Relaxed surfaces of HfTi3N (Pmn21)

Miller indices refer to the conventional cell with roughly a = 6.0 Å, b = 5.4 Å, c = 4.9 Å. A slab's termination, or an adsorbate's site, needn't be the most stable one. Unless it was free, the lattice is the bulk crystal's, which may come from another functional.

A (010) slab (4 Hf, 4 N and 12 Ti atoms), relaxed in r2SCAN:
20
Lattice="4.8405 0 0 0 5.9825 0 0 0 24.0807" pbc="T T F"
Hf 2.331 2.991 7.537
Ti 2.531 0 7.707
Ti 4.828 1.492 8.634
Ti 4.828 4.491 8.634
N 1.205 2.991 9.317
N 3.638 0 9.376
Ti 2.421 1.513 10.098
Ti 2.421 4.469 10.098
Ti 0.073 2.991 11.075
Hf 4.839 0 11.213
Hf 2.418 2.991 12.868
Ti 2.493 0 13.006
Ti 0.001 1.478 13.983
Ti 0.001 4.505 13.983
N 1.218 2.991 14.705
N 3.625 0 14.763
Ti 2.408 1.5 15.447
Ti 2.408 4.483 15.447
Ti 0.111 2.991 16.374
Hf 4.751 0 16.544

A (010) slab with Hf2Ti6 beyond the crystal's formula (8 Hf, 6 N and 24 Ti atoms), relaxed in r2SCAN:
38
Lattice="4.8405 0 0 0 11.9651 0 0 0 24.0807" pbc="T T F"
Hf 2.343 2.963 7.594
Hf 2.34 9.016 7.555
Ti 2.514 5.97 7.738
Ti 2.481 0.022 7.825
Ti 0.004 1.51 8.638
Ti 4.814 7.488 8.642
Ti 4.835 10.477 8.593
Ti 4.839 4.488 8.677
N 1.201 8.996 9.331
N 1.214 2.985 9.385
N 3.633 5.987 9.392
Ti 2.397 7.499 10.109
Ti 2.461 10.439 10.148
Ti 2.48 1.55 10.199
Ti 2.421 4.477 10.159
Ti 0.065 2.984 11.128
Ti 0.043 9.005 11.059
Hf 4.833 6.014 11.23
Hf 0 11.954 11.183
Hf 2.42 3.003 12.898
Hf 2.413 8.943 12.851
Ti 2.485 0.007 12.953
Ti 2.463 5.951 13.022
Ti 0.059 1.441 13.881
Ti 0.041 4.517 13.932
Ti 0.001 10.48 13.922
Ti 4.817 7.457 13.972
N 3.635 0.007 14.696
N 3.622 5.96 14.749
N 1.212 8.969 14.689
Ti 2.424 1.481 15.442
Ti 2.394 7.469 15.439
Ti 2.418 10.468 15.404
Ti 2.415 4.479 15.487
Ti 0.061 2.969 16.256
Ti 0.093 8.986 16.343
Hf 4.763 0.028 16.486
Hf 4.76 5.94 16.525

A (010) slab with Hf4Ti12 beyond the crystal's formula (12 Hf, 8 N and 36 Ti atoms), relaxed in r2SCAN:
56
Lattice="4.8405 0 0 0 11.9651 0 0 0 29.4495" pbc="T T F"
Hf 2.404 2.912 7.637
Hf 2.367 8.981 7.596
Ti 2.508 5.942 7.762
Ti 2.477 0.069 7.864
Ti 0.012 1.506 8.618
Ti 0.017 10.479 8.636
Ti 4.82 4.453 8.661
Ti 4.817 7.467 8.661
N 3.627 5.954 9.412
N 1.211 8.975 9.356
Ti 2.409 7.478 10.148
Ti 2.435 1.531 10.198
Ti 2.384 4.463 10.171
Ti 2.465 10.428 10.166
Ti 4.834 2.951 11.108
Ti 0.035 8.992 11.08
Hf 0.038 0.023 11.193
Hf 0.015 5.95 11.229
Hf 2.382 3.006 12.856
Hf 2.413 8.96 12.872
Ti 2.496 0.007 12.974
Ti 2.474 5.978 13.027
Ti 0.005 1.482 13.968
Ti 4.831 4.491 13.991
Ti 4.832 7.463 13.969
Ti 0.001 10.489 13.951
N 3.627 0.003 14.73
N 1.207 2.988 14.719
N 1.202 8.976 14.693
N 3.623 5.98 14.756
Ti 2.425 1.509 15.481
Ti 2.421 4.467 15.499
Ti 2.412 7.493 15.48
Ti 2.411 10.465 15.459
Ti 0.054 8.979 16.422
Ti 0.076 2.984 16.476
Hf 4.833 5.997 16.577
Hf 4.802 11.95 16.593
Hf 2.435 9.006 18.221
Ti 2.414 0.04 18.342
Hf 2.458 2.969 18.257
Ti 2.455 5.964 18.37
Ti 0.015 1.46 19.251
Ti 0.045 4.529 19.283
Ti 4.83 7.478 19.301
Ti 4.804 10.493 19.278
N 1.207 9.002 20.038
N 3.631 5.981 20.094
Ti 2.432 1.485 20.831
Ti 2.437 4.477 20.813
Ti 2.397 7.489 20.789
Ti 2.4 10.503 20.789
Ti 0.056 2.922 21.586
Ti 0.088 9.015 21.687
Hf 4.825 0.08 21.812
Hf 4.787 5.975 21.853

A (010) slab with Ti2 beyond the crystal's formula (8 Hf, 8 N and 26 Ti atoms), relaxed in r2SCAN:
42
Lattice="4.8405 0 0 0 11.9651 0 0 0 27.678" pbc="T T F"
Ti 0.067 5.813 8.143
Hf 2.342 3.116 9.308
Hf 2.354 8.695 9.275
Ti 2.542 11.92 9.42
Ti 2.448 5.894 9.62
Ti 0.048 1.423 10.405
Ti 4.807 7.289 10.425
Ti 4.828 10.38 10.364
Ti 4.784 4.471 10.48
N 1.19 8.87 11.034
N 1.206 2.939 11.106
N 3.658 11.899 11.071
N 3.61 5.908 11.353
Ti 2.48 1.482 11.834
Ti 2.406 10.379 11.765
Ti 2.368 4.413 11.98
Ti 2.388 7.436 11.96
Ti 0.056 8.927 12.791
Ti 0.1 2.857 12.889
Hf 4.819 11.875 12.951
Hf 0.014 5.896 13.114
Hf 2.434 9.06 14.564
Hf 2.398 3.081 14.727
Ti 2.521 0.135 14.789
Ti 2.476 6.029 14.887
Ti 4.808 7.52 15.718
Ti 4.788 10.543 15.698
Ti 0.06 1.51 15.844
Ti 4.826 4.577 15.913
N 1.19 9.048 16.325
N 3.626 0.052 16.572
N 1.238 3.057 16.607
N 3.61 6.086 16.644
Ti 2.364 10.485 17.198
Ti 2.468 1.568 17.273
Ti 2.408 4.576 17.314
Ti 2.387 7.667 17.253
Ti 0.028 9.063 18.058
Ti 0.122 3.036 18.258
Hf 4.774 6.261 18.403
Hf 4.762 11.84 18.37
Ti 2.488 9.143 19.535

A (010) slab with Hf2 beyond the crystal's formula (10 Hf, 8 N and 24 Ti atoms), relaxed in r2SCAN:
42
Lattice="4.8405 0 0 0 11.9651 0 0 0 27.3944" pbc="T T F"
Hf 0.042 11.741 7.901
Hf 2.352 2.657 9.119
Hf 2.336 9.096 9.156
Ti 2.544 5.915 9.265
Ti 2.446 11.846 9.487
Ti 4.823 4.365 10.208
Ti 4.804 1.275 10.294
Ti 0.061 7.375 10.257
Ti 4.772 10.412 10.362
N 1.187 2.857 10.878
N 3.66 5.89 10.913
N 1.209 8.892 10.965
N 3.605 11.863 11.227
Ti 2.399 4.371 11.599
Ti 2.495 7.446 11.685
Ti 2.383 1.43 11.824
Ti 2.355 10.373 11.844
Ti 0.054 2.919 12.639
Hf 4.816 5.856 12.797
Ti 0.109 8.795 12.756
Hf 0.009 11.848 12.986
Hf 2.429 3.108 14.408
Ti 2.529 6.161 14.638
Hf 2.396 9.1 14.598
Ti 2.474 0.072 14.756
Ti 4.804 1.561 15.571
Ti 4.775 4.583 15.55
Ti 0.075 7.511 15.71
Ti 4.819 10.585 15.796
N 1.185 3.094 16.167
N 3.629 6.065 16.43
N 3.608 0.134 16.516
N 1.24 9.066 16.481
Ti 2.351 4.544 17.032
Ti 2.384 1.717 17.101
Ti 2.481 7.581 17.138
Ti 2.402 10.591 17.186
Ti 0.025 3.111 17.907
Ti 0.124 9.041 18.129
Hf 4.756 5.861 18.238
Hf 4.772 0.334 18.275
Hf 2.462 3.216 19.493

A (010) slab with Hf2 beyond the crystal's formula (10 Hf, 8 N and 24 Ti atoms), relaxed in r2SCAN:
42
Lattice="7.6955 0 0 1.6062 7.526 0 0 0 27.678" pbc="T T F"
Ti 1.737 7.163 8.087
Hf 6.105 1.639 9.347
Hf 8.397 3.645 9.282
Hf 5.239 7.352 9.294
Ti 3.061 5.418 9.52
Ti 0.989 0.692 10.414
Ti 5.719 4.535 10.447
Ti 8.116 6.449 10.383
Ti 3.35 2.617 10.461
N 2.947 0.717 11.1
N 7.67 4.537 11.065
N 6.815 0.759 11.231
N 3.817 4.468 11.179
Ti 4.877 0.718 11.873
Ti 7.26 2.652 11.865
Ti 1.862 4.49 11.91
Ti 4.198 6.382 11.926
Ti 6.929 5.393 12.827
Ti 2.267 1.615 12.869
Hf 4.578 3.544 13.021
Hf 9.18 7.333 13.048
Hf 8.377 3.57 14.63
Hf 5.381 7.307 14.657
Ti 3.07 5.378 14.809
Ti 6.126 1.63 14.851
Ti 1.059 0.727 15.768
Ti 3.395 2.619 15.752
Ti 5.68 4.481 15.804
Ti 8.063 6.415 15.813
N 7.618 4.522 16.447
N 3.013 0.705 16.499
N 6.867 0.774 16.613
N 3.75 4.48 16.578
Ti 4.916 0.772 17.23
Ti 4.153 6.38 17.217
Ti 7.313 2.686 17.295
Ti 1.792 4.455 17.264
Ti 2.257 1.655 18.158
Hf 6.909 5.402 18.331
Hf 4.436 3.589 18.384
Hf 9.201 7.408 18.396
Ti 0.934 3.4 19.591

A (010) slab with Hf2Ti10 beyond the crystal's formula (10 Hf, 8 N and 34 Ti atoms), relaxed in r2SCAN:
52
Lattice="5.9825 0 0 0 9.6809 0 0 0 29.4495" pbc="T T F"
Hf 2.991 2.454 7.645
Ti 0 2.361 7.824
Ti 1.461 0.054 8.662
Ti 4.521 0.054 8.662
Ti 1.54 4.799 8.662
Ti 4.442 4.799 8.662
N 2.991 3.624 9.438
N 0 1.201 9.474
Ti 1.511 2.414 10.18
Ti 4.471 2.414 10.18
Ti 1.511 7.244 10.233
Ti 4.471 7.244 10.233
Ti 2.991 4.854 11.11
Ti 2.991 9.646 11.053
Hf 0 4.841 11.199
Hf 0 9.606 11.234
Hf 2.991 7.305 12.833
Hf 2.991 2.414 12.89
Ti 0 2.378 13.013
Ti 0 7.189 12.98
Ti 1.491 4.849 13.976
Ti 4.491 4.849 13.976
Ti 1.474 9.679 13.977
Ti 4.509 9.679 13.977
N 0 1.217 14.746
N 2.991 3.638 14.713
N 0 6.057 14.739
N 2.991 8.476 14.706
Ti 1.498 2.431 15.483
Ti 4.485 2.431 15.483
Ti 1.518 7.259 15.469
Ti 4.465 7.259 15.469
Ti 2.991 9.645 16.437
Ti 2.991 4.762 16.471
Hf 0 -0.001 16.571
Hf 0 4.88 16.611
Hf 2.991 7.191 18.214
Ti 0 2.44 18.347
Hf 2.991 2.422 18.258
Ti 0 7.225 18.391
Ti 1.479 4.827 19.215
Ti 4.503 4.827 19.215
Ti 1.48 9.676 19.275
Ti 4.502 9.676 19.275
N 0 1.204 20.016
N 2.991 8.462 19.978
Ti 1.45 2.38 20.794
Ti 4.532 2.38 20.794
Ti 1.528 7.314 20.787
Ti 4.454 7.314 20.787
Ti 2.991 9.62 21.628
Hf 0 0.034 21.81

A (010) slab with Hf6Ti18 beyond the crystal's formula (12 Hf, 6 N and 36 Ti atoms), relaxed in r2SCAN:
54
Lattice="4.8405 0 0 0 11.9651 0 0 0 29.4495" pbc="T T F"
Hf 2.421 2.925 7.646
Hf 2.418 9.037 7.652
Ti 2.488 5.977 7.792
Ti 2.364 11.963 7.933
Ti 0.031 1.503 8.645
Ti 0.027 10.462 8.637
Ti 4.811 4.465 8.666
Ti 4.808 7.49 8.663
N 3.624 5.978 9.429
Ti 2.454 1.535 10.199
Ti 2.394 4.473 10.186
Ti 2.391 7.481 10.185
Ti 2.449 10.432 10.199
Ti 0.006 2.96 11.116
Ti 0 9.001 11.098
Hf 0.099 0.001 11.186
Hf 0.039 5.978 11.226
Hf 2.386 3.005 12.864
Hf 2.382 8.96 12.85
Ti 2.508 0.007 12.976
Ti 2.476 5.977 13.021
Ti 0.002 10.487 13.948
Ti 0.014 1.483 13.967
Ti 4.837 4.496 13.993
Ti 4.826 7.464 13.974
N 3.634 0.002 14.726
N 1.213 2.989 14.723
N 1.2 8.976 14.697
N 3.62 5.98 14.753
Ti 2.435 1.508 15.482
Ti 2.423 4.47 15.501
Ti 2.406 7.492 15.476
Ti 2.417 10.461 15.457
Ti 0.056 8.98 16.428
Ti 0.088 2.984 16.474
Hf 4.802 5.997 16.599
Hf 4.806 11.951 16.585
Hf 2.459 8.979 18.224
Ti 2.427 0.031 18.333
Hf 2.519 2.991 18.263
Ti 2.42 5.955 18.351
Ti 0.033 1.456 19.25
Ti 0.029 4.524 19.251
Ti 4.811 7.476 19.264
Ti 4.814 10.483 19.263
N 1.204 8.978 20.02
Ti 2.451 1.488 20.805
Ti 2.447 4.494 20.812
Ti 2.388 7.467 20.787
Ti 2.39 10.491 20.783
Ti 4.784 2.993 21.516
Ti 0.067 8.98 21.658
Hf 0 0.066 21.803
Hf 4.838 5.919 21.797

A (010) slab with CO added as an adsorbate (1 C, 8 Hf, 8 N, 1 O and 24 Ti atoms), relaxed in r2SCAN with the first 20 atoms held:
42
Lattice="4.8405 5.9825 0 -4.8405 5.9825 0 0 0 24.0807" pbc="T T F"
Hf 2.331 2.991 6.286
Hf 2.331 8.974 6.286
Ti -2.309 5.983 6.456
Ti 2.531 5.983 6.456
Ti -0.013 1.492 7.384
Ti -0.013 4.491 7.384
Ti -0.013 7.474 7.384
Ti -0.013 10.473 7.384
N 1.205 2.991 8.067
N -1.202 5.983 8.125
N 3.638 5.983 8.125
N 1.205 8.974 8.067
Ti -2.42 4.469 8.848
Ti 2.421 4.469 8.848
Ti -2.42 7.496 8.848
Ti 2.421 7.496 8.848
Ti 0.073 2.991 9.825
Ti 0.073 8.974 9.825
Hf -0.002 5.983 9.963
Hf 4.838 5.983 9.963
Hf -2.397 3.042 11.609
Hf 2.426 3.039 11.609
Ti -2.344 6.041 11.763
Ti 2.492 6.033 11.765
Ti 0.037 1.488 12.708
Ti -0.011 4.54 12.694
Ti -0.045 10.503 12.74
Ti 0.03 7.486 12.778
N 1.213 9.02 13.394
N 1.226 3.037 13.454
N -1.224 6.024 13.524
N 3.606 6.049 13.521
Ti -2.452 4.53 14.211
Ti 2.362 4.568 14.18
Ti -2.4 7.56 14.192
Ti 2.475 7.628 14.308
Ti -0.028 3.023 15.046
Ti 0.256 9.04 15.184
Hf -0.141 5.922 15.321
Hf 4.771 6.014 15.274
C -2.085 3.114 15.724
O -1.319 4.24 16.108

A (211) slab (20 Hf, 20 N and 60 Ti atoms), relaxed in r2SCAN with the first 34 atoms held:
100
Lattice="9.3832 0 0 1.1496 14.4116 0 0 0 26.497" pbc="T T F"
Ti 4.842 2.174 11.199
Hf 7.36 4.031 11.16
Ti 9.802 5.778 11.176
Ti 5.417 9.38 11.199
Hf 7.935 11.237 11.16
Ti 10.377 12.984 11.176
N 5.961 0.687 12.099
N 6.536 7.893 12.099
Hf 0.184 0.994 13.019
Ti 2.709 2.842 12.974
Ti 7.706 6.444 12.997
Hf 0.759 8.2 13.019
Ti 3.284 10.048 12.974
Ti 8.281 13.65 12.997
Ti 5.056 4.534 13.104
Ti 5.631 11.74 13.104
N 9.724 6.055 13.224
N 10.299 13.261 13.224
Ti 9.322 4.014 13.423
Ti 9.897 11.22 13.423
Hf 4.288 0.276 13.459
Ti 6.73 2.023 13.476
Ti 2.345 5.625 13.498
Hf 4.863 7.481 13.459
Ti 7.305 9.229 13.476
Ti 2.919 12.83 13.498
N 3.464 4.138 14.398
N 4.039 11.344 14.398
Ti 4.635 2.689 15.296
Hf 7.07 4.445 15.319
Ti 9.595 6.293 15.274
Ti 5.209 9.895 15.296
Hf 7.645 11.651 15.319
Ti 10.17 13.499 15.274
N 2.236 0.885 8.383
N 6.541 13.535 8.428
Hf 5.798 1.255 8.501
Ti 8.179 3.181 8.5
N 5.877 6.354 8.47
Hf 6.286 8.463 8.476
Ti 8.787 10.33 8.52
Ti 4.537 13.828 8.482
Ti 1.217 4.942 8.588
Ti 3.858 6.729 8.575
Ti 1.778 12.046 8.637
Ti 5.584 4.35 8.814
Ti 6.22 11.525 8.831
Hf 0.296 0.661 8.916
Ti 2.986 2.552 8.886
Ti 3.488 9.551 8.934
Ti 8.475 13.104 8.947
Ti 7.868 5.947 8.96
Hf 1 7.793 8.973
N 9.017 4.462 9.802
N 9.607 11.628 9.831
Ti 0.816 3.035 10.709
Hf 3.281 4.794 10.726
Ti 5.787 6.58 10.689
Ti 1.411 10.192 10.724
Hf 3.862 11.96 10.693
Ti 6.374 13.769 10.679
Ti 7.506 1.093 10.796
Ti 8.098 8.289 10.758
N 2.832 2.618 10.908
N 3.421 9.809 10.936
Ti 2.438 0.564 10.978
Ti 3.027 7.761 11.086
Ti 1.982 0.768 15.408
Ti 2.58 7.948 15.402
N 6.645 2.296 15.512
N 7.24 9.494 15.533
Hf 2.399 10.899 15.731
Ti 6.222 0.247 15.783
Ti 8.643 1.879 15.769
Hf 1.808 3.713 15.76
Ti 4.23 5.487 15.766
Ti 6.813 7.422 15.764
Ti 9.247 9.039 15.777
Ti 4.779 12.711 15.767
N 0.391 0.405 16.681
N 0.994 7.578 16.699
Ti 6.482 2.529 17.521
Ti 2.164 6.114 17.539
Ti 2.693 13.347 17.54
Hf 3.879 0.677 17.593
Ti 8.958 4.28 17.56
Hf 4.506 7.836 17.618
Ti 7.066 9.573 17.551
Ti 9.663 11.437 17.579
Hf 8.134 0.004 17.95
Ti 1.208 1.776 17.924
Ti 3.811 3.729 17.949
Ti 6.188 5.341 17.889
Ti 1.831 8.952 17.921
Ti 4.314 10.94 17.917
Ti 6.643 12.663 17.931
N 4.173 5.718 17.989
Hf 8.735 7.108 18.001
N 7.853 11.238 18.038
N 4.649 12.952 18.015

A (021) slab (20 Hf, 20 N and 60 Ti atoms), relaxed in r2SCAN with the first 28 atoms held:
100
Lattice="5.9825 0 0 0 22.14 0 0 0 26.7378" pbc="T T F"
Hf 2.991 8.552 11.187
Hf 2.991 19.622 11.187
Ti 0 8.528 11.335
Ti 0 19.598 11.335
N 2.991 6.602 12.195
N 2.991 17.672 12.195
Ti 2.991 4.749 13.159
Ti 2.991 15.818 13.159
Hf 0 4.636 13.259
Ti 1.481 10.13 13.319
Ti 4.501 10.13 13.319
Hf 0 15.705 13.259
Ti 1.481 21.2 13.319
Ti 4.501 21.2 13.319
N 0 8.692 13.418
N 0 19.762 13.418
Hf 2.991 1.715 13.534
Ti 1.51 7.28 13.468
Ti 4.472 7.28 13.468
Hf 2.991 12.785 13.534
Ti 1.51 18.35 13.468
Ti 4.472 18.35 13.468
Ti 0 1.691 13.683
Ti 0 12.761 13.683
N 2.991 10.836 14.543
N 2.991 21.906 14.543
Ti 2.991 8.982 15.507
Ti 2.991 20.052 15.507
Ti 2.991 18.181 8.547
N 2.991 20.029 8.451
N 0 0.327 8.597
Ti 2.991 7.362 8.561
N 0 11.269 8.621
Ti 1.491 1.7 8.71
Ti 4.492 1.7 8.71
Hf 0 7.307 8.66
Ti 1.499 12.665 8.712
Ti 4.484 12.665 8.712
Hf 2.991 4.327 8.849
Hf 2.991 15.267 8.826
Hf 0 18.283 8.758
Ti 1.411 20.998 8.948
Ti 4.571 20.998 8.948
Ti 1.445 9.833 8.975
Ti 4.538 9.833 8.975
Ti 0 15.335 9.039
Ti 0 4.309 9.055
N 2.991 2.422 9.863
N 2.991 13.402 9.87
Ti 2.991 0.568 10.812
Ti 2.991 11.551 10.813
Ti 1.48 5.938 10.942
Ti 4.503 5.938 10.942
Ti 1.484 16.961 10.937
Ti 4.499 16.961 10.937
Hf 0 0.476 10.95
Hf 0 11.49 10.953
Ti 1.518 3.092 11.136
Ti 4.465 3.092 11.136
N 0 4.494 11.095
Ti 1.512 14.106 11.124
Ti 4.47 14.106 11.124
N 0 15.518 11.098
Hf 0 8.817 15.583
Hf 0 19.93 15.576
Ti 1.476 3.272 15.667
Ti 4.507 3.272 15.667
N 0 12.936 15.744
Ti 1.472 14.379 15.67
Ti 4.51 14.379 15.67
Ti 1.515 0.408 15.843
Ti 4.468 0.408 15.843
N 0 1.831 15.754
Hf 2.991 5.915 15.902
Ti 1.498 11.5 15.852
Ti 4.485 11.5 15.852
Hf 2.991 17.044 15.893
Ti 0 5.881 16.025
Ti 0 16.992 15.995
N 2.991 3.964 16.904
N 2.991 15.107 16.894
Ti 2.991 2.13 17.796
Ti 2.991 13.284 17.767
Hf 0 1.949 17.898
Ti 1.443 7.504 17.946
Ti 4.54 7.504 17.946
Hf 0 13.072 17.919
Ti 1.404 18.649 17.85
Ti 4.578 18.649 17.85
Ti 0 10.176 18.014
Ti 1.483 4.661 18.083
Ti 4.499 4.661 18.083
Ti 1.485 15.799 18.074
Ti 4.498 15.799 18.074
N 0 17.192 18.218
Ti 0 21.084 18.224
Hf 2.991 21.215 18.182
N 0 6.033 18.26
Hf 2.991 10.36 18.347
N 2.991 8.409 18.663

A (010) slab (6 Hf, 6 N and 18 Ti atoms), relaxed in r2SCAN:
30
Lattice="4.8405 0 0 0 5.9825 0 0 0 29.4495" pbc="T T F"
Hf 2.334 2.991 7.543
Ti 2.526 0 7.71
Ti 4.826 1.491 8.636
Ti 4.826 4.491 8.636
N 1.203 2.991 9.32
N 3.633 0 9.377
Ti 2.417 1.513 10.106
Ti 2.417 4.47 10.106
Ti 0.066 2.991 11.076
Hf 0 0 11.213
Hf 2.42 2.991 12.867
Ti 2.479 0 13.011
Ti 0.001 1.482 13.971
Ti 0.001 4.501 13.971
N 1.211 2.991 14.699
N 3.631 0 14.751
Ti 2.421 1.51 15.478
Ti 2.421 4.473 15.478
Ti 0.059 2.991 16.438
Hf 0 0 16.582
Hf 2.42 2.991 18.237
Ti 2.486 0 18.373
Ti 4.837 1.479 19.344
Ti 4.837 4.504 19.344
N 3.624 0 20.13
N 1.213 2.991 20.072
Ti 2.406 1.5 20.814
Ti 2.406 4.482 20.814
Ti 0.106 2.991 21.74
Hf 4.754 0 21.906

A (001) slab (6 Hf, 6 N and 18 Ti atoms), relaxed in r2SCAN with the first 10 atoms held:
30
Lattice="5.3688 0 0 0 5.9825 0 0 0 28.3116" pbc="T T F"
Ti 3.441 1.51 12.34
Hf 0.828 2.991 12.347
Ti 3.441 4.472 12.34
Ti 0.97 0 12.397
N 2.713 0 13.551
Hf 4.54 0 14.767
Ti 1.928 1.481 14.761
Ti 4.399 2.991 14.818
Ti 1.928 4.501 14.761
N 2.656 2.991 15.971
Ti 0.989 0 7.622
Ti 3.472 1.51 7.572
Hf 0.739 2.991 7.595
Ti 3.472 4.473 7.572
N 2.723 0 8.708
Hf 4.554 0 9.894
Ti 1.931 1.495 9.889
Ti 4.373 2.991 9.909
Ti 1.931 4.488 9.889
N 2.655 2.991 11.127
Ti 3.442 1.526 17.181
Hf 0.838 2.991 17.223
Ti 3.442 4.456 17.181
Ti 0.992 0 17.271
N 2.711 0 18.371
Hf 4.524 0 19.485
Ti 1.974 1.504 19.635
Ti 1.974 4.479 19.635
Ti 4.474 2.991 19.691
N 2.785 2.991 20.51

A (211) slab (10 Hf, 10 N and 30 Ti atoms), relaxed in r2SCAN with the first 20 atoms held:
50
Lattice="7.2287 0 0 -0.7461 9.3535 0 0 0 25.6216" pbc="T T F"
N 2.082 8.651 11.223
Ti 4.18 0.58 12.121
Hf 2.235 2.868 12.144
Ti 0.193 5.238 12.099
Ti 5.548 7.443 12.228
N 4.407 2.622 12.349
Ti 6.474 2.383 12.547
Ti 4.677 4.654 12.623
Hf 2.626 7.016 12.584
Ti 0.689 9.312 12.6
N 6.07 5.887 13.523
Hf 6.223 0.105 14.443
Ti 4.18 2.474 14.398
Ti 0.193 7.17 14.421
Ti 2.307 4.68 14.528
N 0.42 9.212 14.648
Ti 2.486 8.973 14.847
Ti 1.436 1.89 14.922
Hf 6.613 4.252 14.883
Ti 4.677 6.548 14.9
N 3.666 8.117 7.599
Hf 1.529 8.355 7.599
Ti 0.201 1.31 7.666
Ti 5.495 3.565 7.72
Ti 3.439 6.072 7.702
Ti 5.678 7.984 7.96
Ti 4.684 0.784 8.091
Hf 2.624 3.127 8.093
Ti 0.675 5.458 8.06
N 6.069 2.035 8.958
Ti 0.183 3.343 9.835
Hf 5.462 5.644 9.823
Ti 3.452 8.004 9.816
Ti 2.305 0.822 9.884
N 0.419 5.385 10.058
Ti 2.497 5.151 10.213
Hf 6.599 0.407 10.327
Ti 4.663 2.73 10.301
Ti 0.702 7.419 10.305
N 2.81 3.137 15.812
Ti 6.288 2.094 16.739
Ti 4.182 4.405 16.661
Hf 2.249 6.581 16.716
Ti 0.349 9.001 16.687
Hf 3.359 1.54 17.084
Ti 1.378 3.855 17.057
Ti 6.437 6.199 17.051
N 4.405 6.392 17.137
Ti 4.487 8.409 17.053
N 6.61 0.304 17.225

A (021) slab (10 Hf, 10 N and 30 Ti atoms), relaxed in r2SCAN with the first 20 atoms held:
50
Lattice="5.9825 0 0 0 11.07 0 0 0 25.8777" pbc="T T F"
Ti 2.991 0.515 10.812
Hf 0 0.402 10.911
Ti 1.481 5.897 10.971
Ti 4.501 5.897 10.971
Ti 1.51 3.047 11.121
Ti 4.472 3.047 11.121
N 0 4.458 11.071
Hf 2.991 8.552 11.187
Ti 0 8.528 11.335
N 2.991 6.602 12.195
Ti 2.991 4.749 13.159
Hf 0 4.636 13.259
Ti 1.481 10.13 13.319
Ti 4.501 10.13 13.319
N 0 8.692 13.418
Hf 2.991 1.715 13.534
Ti 1.51 7.28 13.468
Ti 4.472 7.28 13.468
Ti 0 1.691 13.683
N 2.991 10.836 14.543
N 2.991 8.936 8.351
Ti 2.991 7.1 8.528
N 0 0.28 8.563
Ti 1.492 1.644 8.698
Ti 4.491 1.644 8.698
Hf 2.991 4.221 8.832
Hf 0 7.2 8.755
Ti 1.417 9.884 8.902
Ti 4.565 9.884 8.902
Ti 0 4.282 9.023
N 2.991 2.356 9.869
Hf 0 8.86 15.579
Ti 2.991 9.008 15.551
Ti 1.478 3.296 15.675
Ti 4.504 3.296 15.675
Ti 1.515 0.426 15.848
Ti 4.467 0.426 15.848
N 0 1.851 15.755
Hf 2.991 5.961 15.896
Ti 0 5.914 16.003
N 2.991 4.01 16.904
Ti 2.991 2.174 17.81
Hf 0 1.982 17.898
Ti 1.404 7.574 17.852
Ti 4.579 7.574 17.852
Ti 1.487 4.712 18.08
Ti 4.495 4.712 18.08
N 0 6.112 18.221
Ti 0 10.028 18.211
Hf 2.991 10.168 18.195

A (212) slab (12 Hf, 12 N and 36 Ti atoms), relaxed in r2SCAN with the first 20 atoms held:
60
Lattice="7.6955 0 0 -3.0447 11.3779 0 0 0 24.5199" pbc="T T F"
Ti 5.338 0.307 11.051
Ti 6.548 2.938 11.089
Hf 0 5.849 11.061
Ti 1.155 8.621 11.072
N 0.764 2.194 11.34
N 4.612 2.248 11.321
Ti 2.7 1.51 11.589
Hf 3.847 4.285 11.609
Ti 5.003 7.193 11.572
Ti -1.555 9.853 11.693
Hf 0 0.782 12.837
Ti 1.155 3.554 12.847
Ti 2.293 6.618 12.827
Ti 3.503 9.249 12.864
N 5.415 8.505 13.116
N 1.568 8.559 13.097
Ti 5.003 2.126 13.348
Ti -0.345 7.821 13.365
Hf 0.803 10.596 13.385
Ti 6.141 4.787 13.469
N -0.116 1.022 7.597
Ti 1.923 1.625 7.67
Hf 3.152 4.549 7.705
Ti 4.287 7.342 7.683
Ti -2.442 10.523 7.671
N 3.759 0.928 7.9
Ti 5.654 0.33 8.038
Hf 6.888 3.005 8.052
Ti 0.46 5.854 8.138
Ti 1.546 8.522 8.205
Ti 4.241 2.354 9.291
Ti 5.398 5.348 9.262
Ti -1.128 8.01 9.3
Hf -0.017 10.884 9.331
N 0.786 7.229 9.554
N 4.646 7.296 9.601
Ti 0.332 0.898 9.793
Ti 1.461 3.506 9.833
Ti 2.744 6.531 9.833
Hf 3.834 9.356 9.783
Ti 2.293 1.564 14.635
Ti 3.461 4.23 14.63
Hf 4.688 7.11 14.646
Ti -1.883 9.849 14.624
N 1.538 3.502 14.817
N 5.387 3.459 14.924
Ti -0.366 2.737 15.135
Ti 1.927 8.375 15.148
Hf 0.735 5.523 15.152
Ti 3.125 11.134 15.219
Hf 4.584 2.07 16.319
Ti 5.716 4.888 16.294
Ti -0.709 7.939 16.324
Ti 0.584 10.418 16.457
N 2.454 9.785 16.561
Hf 0.869 0.385 16.763
Ti 1.871 3.38 16.752
Ti 3.025 6.15 16.76
Ti 4.285 9.099 16.779
N -1.388 9.773 16.824

A (111) slab (8 Hf, 8 N and 24 Ti atoms), relaxed in r2SCAN with the first 15 atoms held:
40
Lattice="7.2287 0 0 3.2413 6.9796 0 0 0 27.0614" pbc="T T F"
Ti 4.677 5.047 11.873
Hf 2.235 3.204 12.009
N 4.407 3.039 12.283
N 6.07 6.509 12.316
Ti 6.474 2.879 12.549
Ti 4.18 1.036 12.741
Ti 1.436 0.607 13.399
Ti 9.536 5.699 13.663
Hf 6.613 5.413 14.139
Ti 4.18 3.575 14.267
Ti 8.664 3.196 14.954
Hf 6.223 1.352 15.09
N 1.166 1.187 15.365
N 2.829 4.657 15.397
Ti 3.232 1.027 15.631
Ti 5.602 2.315 7.653
Hf 2.707 2.121 8.2
Ti 0.236 0.292 8.314
Hf 5.513 4.995 8.935
Ti 7.889 6.948 8.871
N 7.646 4.931 9.109
N 6.115 1.36 9.33
Ti 2.422 4.8 9.442
Ti 7.494 2.926 9.592
Ti 4.705 2.462 10.322
Ti 2.297 0.53 10.551
Hf 6.602 0.267 11.128
Ti 7.424 5.432 11.201
Ti 4.193 6.159 15.831
Ti 8.687 5.743 16.48
Ti 6.323 3.904 16.727
Hf 3.38 3.553 17.201
Ti 0.894 1.705 17.36
Ti 5.489 1.412 17.97
Hf 6.323 6.481 18.16
N 6.872 2.827 18.561
Ti 3.237 6.166 18.571
N 8.461 6.438 18.582
Ti 8.132 4.389 18.795
Ti 5.404 3.96 19.282
